Relaxed crystal structures

TlLaOSe (P21/m), relaxed in r2SCAN:
{"group": "P2_1/m", "cell": {"a": 7.074, "b": 4.094, "c": 7.824, "beta": 109.78}, "sites": [["Tl", "2e", 0.2252, 0.25, -0.0093], ["La", "2e", 0.7931, 0.25, 0.5121], ["O", "2e", 0.0491, 0.25, 0.3912], ["Se", "2e", 0.5109, 0.25, 0.7541]]}

TlLaOSe (P-3m1), relaxed in r2SCAN:
{"group": "P-3m1", "cell": {"a": 4.135, "c": 13.846}, "sites": [["La", "2d", "2/3", "1/3", 0.1083], ["O", "2d", "1/3", "2/3", 0.0632], ["Se", "2c", 0, 0, 0.2564], ["Tl", "2d", "1/3", "2/3", 0.3867]]}

TlLaOSe (P21/m), relaxed in r2SCAN:
{"group": "P2_1/m", "cell": {"a": 4.059, "b": 4.014, "c": 12.636, "beta": 96.24}, "sites": [["La", "2e", 0.2839, 0.25, 0.0988], ["O", "2e", 0.7505, 0.25, 0.0008], ["Se", "2e", 0.817, 0.75, 0.2456], ["Tl", "2e", 0.1564, 0.25, 0.3908]]}

TlLaOSe (R-3m), relaxed in r2SCAN:
{"group": "R-3m", "cell": {"a": 4.128, "c": 41.694}, "sites": [["La", "6c", 0, 0, 0.3694], ["O", "6c", 0, 0, 0.6877], ["Se", "6c", 0, 0, 0.0853], ["Tl", "6c", 0, 0, 0.7954]]}

TlLaOSe (P-3m1), relaxed in r2SCAN:
{"group": "P-3m1", "cell": {"a": 4.133, "c": 27.791}, "sites": [["Se", "1a", 0, 0, 0], ["La", "2d", "1/3", "2/3", 0.0739], ["O", "2d", "2/3", "1/3", 0.0964], ["O", "2d", "1/3", "2/3", 0.1596], ["La", "2d", "2/3", "1/3", 0.182], ["Se", "2c", 0, 0, 0.2558], ["Tl", "2d", "1/3", "2/3", 0.3208], ["Tl", "2d", "2/3", "1/3", 0.4349], ["Se", "1b", 0, 0, 0.5]]}

TlLaOSe (P-3m1), relaxed in r2SCAN:
{"group": "P-3m1", "cell": {"a": 4.107, "c": 14.086}, "sites": [["La", "2d", "2/3", "1/3", 0.1072], ["O", "2d", "1/3", "2/3", 0.063], ["Se", "2c", 0, 0, 0.256], ["Tl", "2d", "2/3", "1/3", 0.3878]]}

TlLaOSe (C2/m), relaxed in r2SCAN:
{"group": "C2/m", "cell": {"a": 13.468, "b": 3.94, "c": 15.498, "beta": 96.14}, "sites": [["Se", "2a", 0, 0, 0], ["Se", "2c", 0, 0, 0.5], ["Se", "4i", -0.057, 0, 0.2358], ["O", "4i", 0.73, 0, 0.0621], ["O", "4i", 0.2005, 0, 0.1916], ["La", "4i", 0.3239, 0, 0.0903], ["La", "4i", 0.6117, 0, 0.16], ["Tl", "4i", 0.3232, 0, 0.3396], ["Tl", "4i", 0.5896, 0, 0.394]]}

TlLaOSe (R-3m), relaxed in r2SCAN+rVV10:
{"group": "R-3m", "cell": {"a": 4.104, "c": 40.877}, "sites": [["La", "6c", 0, 0, 0.3701], ["O", "6c", 0, 0, 0.6882], ["Se", "6c", 0, 0, 0.0869], ["Tl", "6c", 0, 0, 0.7977]]}

TlLaOSe (P21/m), relaxed in r2SCAN+rVV10:
{"group": "P2_1/m", "cell": {"a": 3.996, "b": 3.988, "c": 12.083, "beta": 94.06}, "sites": [["La", "2e", 0.2729, 0.25, 0.104], ["O", "2e", 0.7502, 0.25, 0.0002], ["Se", "2e", 0.7913, 0.75, 0.2603], ["Tl", "2e", 0.2255, 0.25, 0.3995]]}

TlLaOSe (P4/nmm), relaxed in r2SCAN:
{"group": "P4/nmm", "origin": 2, "cell": {"a": 3.993, "c": 12.367}, "sites": [["La", "2c", 0.25, 0.25, 0.1018], ["O", "2a", 0.75, 0.25, 0], ["Se", "2c", 0.75, 0.75, 0.2582], ["Tl", "2c", 0.25, 0.25, 0.3921]]}
